Relaxed structures from a DFT study of gaseous CBr2I2; name: dibromodiiodomethane

They can include metastable forms and fragments. An ion may have rearranged or come apart. Learned potentials proposed many of the starting structures.

The neutral form of CBr2I2 (2 Br, 1 C and 2 I atoms, singlet), relaxed in ωB97X-D3(BJ):
5
pbc="F F F"
C 0.04 0.015 -0.013
Br 1.436 -1.042 -0.801
Br 0.636 1.834 0.153
I -0.429 -0.752 1.907
I -1.683 -0.055 -1.246

The cation of CBr2I2 (2 Br, 1 C and 2 I atoms, charge +1, doublet), relaxed in ωB97X-D3(BJ):
5
pbc="F F F"
C 0.177 0.069 -0.057
Br 1.5 -1.021 -0.838
Br 0.69 1.871 0.132
I -0.629 -0.76 1.74
I -1.738 -0.159 -0.977

The anion of CBr2I2 (2 Br, 1 C and 2 I atoms, charge -1, doublet), relaxed in ωB97X-D3(BJ):
5
pbc="F F F"
C -0.07 0.109 0.079
Br -1.837 0.592 -0.531
Br 0.985 1.705 0.335
I 1.125 -1.431 -1.791
I -0.204 -0.975 1.907
